Relaxed surfaces of Ca4Sb2Te (Fd-3m)

Miller indices refer to the conventional cell with roughly a = 13.1 Å. A slab's termination, or an adsorbate's site, needn't be the most stable one. Unless it was free, the lattice is the bulk crystal's, which may come from another functional.

A (100) slab (32 Ca, 16 Sb and 8 Te atoms), relaxed in r2SCAN+rVV10 with the first 26 atoms held:
56
Lattice="9.2304 0 0 0 18.4609 0 0 0 28.0738" pbc="T T F"
Ca 4.615 0.258 12.223
Ca 4.615 4.357 12.223
Ca 4.615 9.489 12.223
Ca 4.615 13.587 12.223
Sb 2.308 2.308 12.405
Sb 6.923 2.308 12.405
Sb 2.308 11.538 12.405
Sb 6.923 11.538 12.405
Ca 0 0.258 12.588
Ca 0 4.357 12.588
Ca 0 9.489 12.588
Ca 0 13.587 12.588
Te 4.615 6.923 14.037
Te 4.615 16.153 14.037
Ca 2.049 2.308 15.486
Ca 7.181 2.308 15.486
Ca 2.049 11.538 15.486
Ca 7.181 11.538 15.486
Sb 0 0 15.669
Sb 0 4.615 15.669
Sb 0 9.23 15.669
Sb 0 13.846 15.669
Ca 2.049 6.923 15.851
Ca 7.181 6.923 15.851
Ca 2.049 16.153 15.851
Ca 7.181 16.153 15.851
Te 0 11.538 7.947
Sb 4.615 4.699 9.044
Sb 4.615 18.377 9.044
Ca 2.628 7.052 9.142
Ca 6.602 7.052 9.142
Sb 4.615 9.198 9.122
Sb 4.615 13.878 9.122
Ca 2.628 16.024 9.142
Ca 6.602 16.024 9.142
Ca 2.586 11.538 9.294
Ca 6.645 11.538 9.294
Ca 2.815 2.308 9.406
Ca 6.416 2.308 9.406
Te 0 6.803 10.75
Te 0 16.273 10.75
Te 4.615 2.308 17.287
Te 4.615 11.538 17.283
Ca 4.615 5.048 18.738
Ca 0 5.216 18.668
Ca 0 17.86 18.668
Ca 4.615 18.028 18.738
Ca 0 9.032 18.786
Ca 0 14.044 18.786
Sb 2.376 6.959 18.991
Sb 6.854 6.959 18.991
Ca 4.615 9.006 19.041
Ca 4.615 14.07 19.041
Sb 2.376 16.117 18.991
Sb 6.854 16.117 18.991
Te 0 11.538 20.26

A (111) slab (32 Ca, 16 Sb and 8 Te atoms), relaxed in r2SCAN+rVV10 with the first 22 atoms held:
56
Lattice="9.2304 0 0 0 15.9876 0 0 0 30.0933" pbc="T T F"
Ca 2.308 1.332 12.846
Ca 6.923 9.326 12.846
Ca 6.923 1.034 13.057
Ca 0.258 5.478 13.057
Ca 4.357 5.478 13.057
Ca 2.308 9.028 13.057
Ca 4.874 13.472 13.057
Ca 8.972 13.472 13.057
Te 6.923 3.997 14.105
Te 2.308 11.991 14.105
Sb 2.308 6.662 15.047
Sb 6.923 14.655 15.047
Te 2.308 1.332 15.989
Te 6.923 9.326 15.989
Ca 2.308 4.295 17.036
Ca 0.258 7.845 17.036
Ca 4.357 7.845 17.036
Ca 6.923 12.289 17.036
Ca 4.874 15.838 17.036
Ca 8.972 15.838 17.036
Ca 6.923 3.997 17.247
Ca 2.308 11.991 17.247
Sb 2.308 1.548 7.368
Te 2.308 12.124 8.401
Ca 2.308 15.155 9.222
Ca 0.352 2.47 9.432
Ca 4.263 2.47 9.432
Ca 6.923 6.773 9.749
Te 6.923 3.903 9.802
Ca 2.308 6.477 9.822
Ca 0.101 10.8 9.825
Ca 4.514 10.8 9.825
Ca 6.923 14.809 9.848
Sb 0.032 8.072 11.166
Sb 4.583 8.072 11.166
Sb 6.923 11.986 11.195
Sb 0.042 15.927 11.31
Sb 4.573 15.927 11.31
Sb 2.308 3.988 11.39
Sb 6.923 1.342 18.703
Sb 4.657 5.389 18.783
Sb 9.188 5.389 18.783
Sb 2.308 9.331 18.898
Sb 4.647 13.245 18.927
Sb 9.199 13.245 18.927
Ca 2.308 6.508 20.245
Te 2.308 1.427 20.291
Ca 4.716 10.516 20.269
Ca 9.129 10.516 20.269
Ca 2.308 14.544 20.344
Ca 6.923 14.84 20.272
Ca 4.967 2.859 20.662
Ca 8.878 2.859 20.662
Ca 6.923 6.162 20.871
Te 6.923 9.192 21.692
Sb 6.923 3.781 22.725

A (100) slab (16 Ca, 8 Sb and 4 Te atoms), relaxed in r2SCAN+rVV10 with the first 14 atoms held:
28
Lattice="9.2304 0 0 0 9.2304 0 0 0 26.6247" pbc="T T F"
Ca 2.308 2.566 10.773
Ca 2.308 6.665 10.773
Sb 0 4.615 10.956
Sb 4.615 4.615 10.956
Ca 6.923 2.566 11.139
Ca 6.923 6.665 11.139
Te 2.308 0 12.588
Ca 4.874 4.615 14.037
Ca 8.972 4.615 14.037
Sb 6.923 2.308 14.22
Sb 6.923 6.923 14.22
Ca 4.874 0 14.402
Ca 8.972 0 14.402
Te 2.308 4.615 15.851
Sb 2.308 2.287 7.539
Sb 2.308 6.943 7.539
Ca 0.389 0 7.839
Ca 4.226 0 7.839
Ca 0.407 4.615 7.977
Ca 4.208 4.615 7.977
Te 6.923 0 9.233
Ca 6.923 1.955 17.362
Ca 6.923 7.275 17.362
Sb 0.102 0 17.466
Sb 4.513 0 17.466
Ca 2.308 2.039 17.58
Ca 2.308 7.191 17.58
Te 6.923 4.615 18.546

A (110) slab (48 Ca, 24 Sb and 12 Te atoms), relaxed in r2SCAN+rVV10 with the first 28 atoms held:
84
Lattice="13.0538 0 0 0 18.4609 0 0 0 26.8164" pbc="T T F"
Sb 0 0 12.125
Ca 9.973 0.258 12.125
Te 4.895 2.308 12.125
Ca 9.973 4.357 12.125
Sb 0 4.615 12.125
Ca 3.081 4.874 12.125
Te 8.159 6.923 12.125
Ca 3.081 8.972 12.125
Sb 0 9.23 12.125
Ca 9.973 9.489 12.125
Te 4.895 11.538 12.125
Ca 9.973 13.587 12.125
Sb 0 13.846 12.125
Ca 3.081 14.104 12.125
Te 8.159 16.153 12.125
Ca 3.081 18.203 12.125
Ca 12.871 2.308 14.175
Ca 0.183 6.923 14.175
Ca 12.871 11.538 14.175
Ca 0.183 16.153 14.175
Sb 9.79 2.308 14.433
Sb 3.263 6.923 14.433
Sb 9.79 11.538 14.433
Sb 3.263 16.153 14.433
Ca 6.71 2.308 14.691
Ca 6.344 6.923 14.691
Ca 6.71 11.538 14.691
Ca 6.344 16.153 14.691
Sb 6.419 10.009 7.241
Sb 6.419 13.066 7.24
Sb 6.638 4.924 7.511
Te 1.413 11.541 7.478
Sb 6.633 18.164 7.511
Ca 3.696 4.78 7.712
Te 11.365 7.081 7.704
Ca 9.426 9.345 7.659
Ca 9.428 13.716 7.651
Te 11.352 15.992 7.717
Ca 3.693 18.303 7.717
Ca 9.556 4.689 7.828
Ca 3.458 9.396 7.762
Ca 3.459 13.685 7.76
Ca 9.551 18.391 7.827
Te 2.043 2.313 8.032
Ca 6.665 2.312 9.307
Ca 6.358 7.182 9.507
Ca 6.362 15.899 9.502
Sb 9.814 2.309 9.748
Sb 3.263 7.047 9.728
Sb 3.265 16.031 9.729
Sb 9.901 11.535 9.751
Ca 6.879 11.539 9.888
Ca 12.895 2.308 10.093
Ca 0.173 6.942 10.076
Ca 12.946 11.538 10.083
Ca 0.174 16.134 10.077
Ca 9.639 0.211 16.639
Ca 9.639 4.404 16.639
Ca 3.418 4.823 16.638
Ca 3.417 9.02 16.64
Ca 9.633 9.433 16.636
Ca 9.633 13.643 16.636
Ca 3.417 14.056 16.64
Ca 3.418 18.253 16.638
Te 1.568 2.308 16.832
Te 11.485 6.922 16.83
Te 1.573 11.538 16.824
Te 11.485 16.154 16.83
Sb 6.529 4.618 16.946
Sb 6.525 9.233 16.936
Sb 6.525 13.843 16.936
Sb 6.529 18.458 16.946
Ca 0 9.231 18.449
Ca 0 13.845 18.449
Ca 0 0.001 18.455
Ca 0.001 4.615 18.455
Ca 7.535 2.308 18.738
Ca 5.521 6.928 18.739
Ca 7.535 11.538 18.736
Ca 5.521 16.148 18.739
Sb 10.732 2.308 18.777
Sb 2.322 6.923 18.772
Sb 10.735 11.538 18.759
Sb 2.322 16.153 18.772

A (311) slab (24 Ca, 12 Sb and 6 Te atoms), relaxed in r2SCAN+rVV10 with the first 17 atoms held:
42
Lattice="9.2304 0 0 -4.6152 15.307 0 0 0 26.8276" pbc="T T F"
Ca 0.258 12.602 11.446
Ca 4.357 12.602 11.446
Ca 2.308 5.182 11.556
Ca 6.923 5.026 11.886
Te 2.308 2.087 12.103
Sb 0 6.958 12.595
Sb 4.615 6.958 12.595
Sb 2.308 14.611 12.595
Te -2.308 11.828 13.087
Ca 2.308 8.889 13.304
Ca -2.308 8.733 13.634
Ca -0.258 1.314 13.744
Ca 4.874 1.314 13.744
Sb 6.923 3.479 14.563
Ca -0.258 5.644 15.382
Ca 4.874 5.644 15.382
Ca 2.308 13.531 15.492
Ca 5.57 5.639 7.959
Ca -2.292 11.839 8.235
Ca 2.291 12.141 8.155
Te -2.314 8.685 8.297
Sb 2.684 6.082 8.573
Sb -0.097 13.912 8.611
Sb 4.707 13.871 8.614
Te 7.055 3.409 9.337
Ca 2.288 0.527 9.396
Ca 6.925 0.375 9.609
Ca 0.443 7.92 9.626
Ca 4.28 8.338 9.891
Sb 2.212 10.427 10.665
Ca -2.283 13.204 16.025
Sb -2.221 7.561 16.616
Te 2.342 10.639 16.605
Sb -0.013 15.2 16.629
Sb 4.61 15.245 16.687
Te 2.325 4.799 16.876
Ca 6.846 1.815 17.043
Ca 2.359 1.818 17.15
Ca 4.949 9.352 17.674
Ca -0.499 9.767 17.684
Ca 4.042 12.914 18.567
Sb -2.592 11.63 18.745

A (210) slab (64 Ca, 32 Sb and 16 Te atoms), relaxed in r2SCAN+rVV10 with the first 38 atoms held:
112
Lattice="15.9876 0 0 -5.3292 23.8329 0 0 0 26.6957" pbc="T T F"
Ca 3.848 9.204 11.24
Ca 9.177 21.121 11.24
Ca 9.475 3.113 11.404
Ca -1.183 15.029 11.404
Te 0 5.362 11.888
Te 5.329 17.279 11.888
Ca 7.994 10.925 12.373
Ca -2.665 22.841 12.373
Ca 0.298 10.792 12.536
Ca 5.627 22.708 12.536
Sb 3.997 1.787 12.618
Sb 11.991 1.787 12.618
Sb 1.332 13.704 12.618
Sb 9.326 13.704 12.618
Ca 13.025 4.7 12.7
Ca 2.366 16.616 12.7
Ca 5.329 4.566 12.863
Ca 10.658 16.483 12.863
Te 13.323 10.129 13.348
Te 2.665 22.045 13.348
Ca 14.506 0.462 13.833
Ca 3.848 12.379 13.833
Ca 9.475 6.287 13.996
Ca -1.183 18.204 13.996
Sb 7.994 3.575 14.078
Sb 2.665 9.533 14.078
Sb -2.665 15.491 14.078
Sb 7.994 21.45 14.078
Ca 6.512 0.863 14.159
Ca 11.842 12.779 14.159
Ca 1.481 6.687 14.323
Ca 6.811 18.604 14.323
Te 7.994 8.937 14.807
Te -2.665 20.854 14.807
Ca 10.658 2.583 15.292
Ca 0 14.5 15.292
Ca 2.963 2.45 15.455
Ca 8.292 14.366 15.455
Sb 2.728 2.44 8.088
Te 11.448 2.515 8.144
Sb 8.354 14.353 8.093
Sb 13.406 8.13 8.21
Ca 0.126 19.562 8.223
Sb 2.56 21.158 8.382
Ca 5.106 4.116 8.508
Ca 12.048 5.427 8.53
Ca -1.479 10.88 8.539
Ca 10.799 15.905 8.492
Ca -3.866 23.618 8.516
Ca 4.301 23.778 8.517
Ca 7.067 11.677 8.552
Te -2.821 13.808 9.067
Te 7.45 2.309 9.197
Ca -0.005 7.377 9.543
Sb 1.302 10.143 9.597
Sb -1.687 21.701 9.587
Ca 4.873 0.77 9.7
Sb 9.192 9.882 9.71
Ca 4.834 19.668 9.688
Sb 6.663 21.981 9.68
Ca 10.35 12.664 9.843
Ca 13.233 0.918 9.968
Ca 8.126 7.164 10.146
Ca 2.649 12.751 10.056
Te 5.141 6.526 10.402
Te 10.428 18.295 10.387
Ca 11.859 8.733 10.813
Ca 7.019 14.757 10.835
Ca 1.577 2.769 10.932
Ca -2.755 19.267 10.873
Sb 0 17.934 11.032
Ca 1.062 20.974 11.05
Sb 5.359 12.029 11.108
Sb 0.014 0.02 11.165
Sb 10.646 5.957 11.189
Sb 12.005 5.356 15.502
Sb 9.356 17.321 15.542
Sb 4.039 5.437 15.571
Ca 2.927 20.103 15.606
Sb 1.37 17.308 15.669
Ca 5.013 8.444 15.81
Ca 4.181 16.113 15.811
Ca 10.309 20.362 15.812
Ca 13.283 8.107 15.893
Te 0.066 1.63 16.278
Te 5.405 13.409 16.307
Ca 14.605 4.306 16.543
Ca 11.737 15.846 16.628
Ca 6.514 3.921 16.738
Ca 1.248 9.607 16.856
Sb 5.297 1.137 17.017
Sb -0.081 6.911 17.015
Ca 6.572 21.424 17.015
Ca -0.516 22.065 16.988
Ca 9.506 10.284 17.148
Sb 10.681 13.11 17.103
Sb 5.302 18.53 17.074
Te 11.408 0.54 17.5
Te 0.194 12.474 17.631
Ca 2.715 6.49 18.126
Ca 13.105 11.517 18.147
Ca 8.202 0.602 18.173
Ca 10.697 6.043 18.169
Ca 3.343 12.098 18.204
Ca 8.133 18.225 18.188
Ca 8.985 23.825 18.175
Sb 2.143 21.373 18.277
Te 8.914 3.665 18.545
Sb 11.776 8.871 18.484
Ca 2.502 18.49 18.458
Sb 3.858 9.259 18.566
Sb 9.254 20.916 18.641
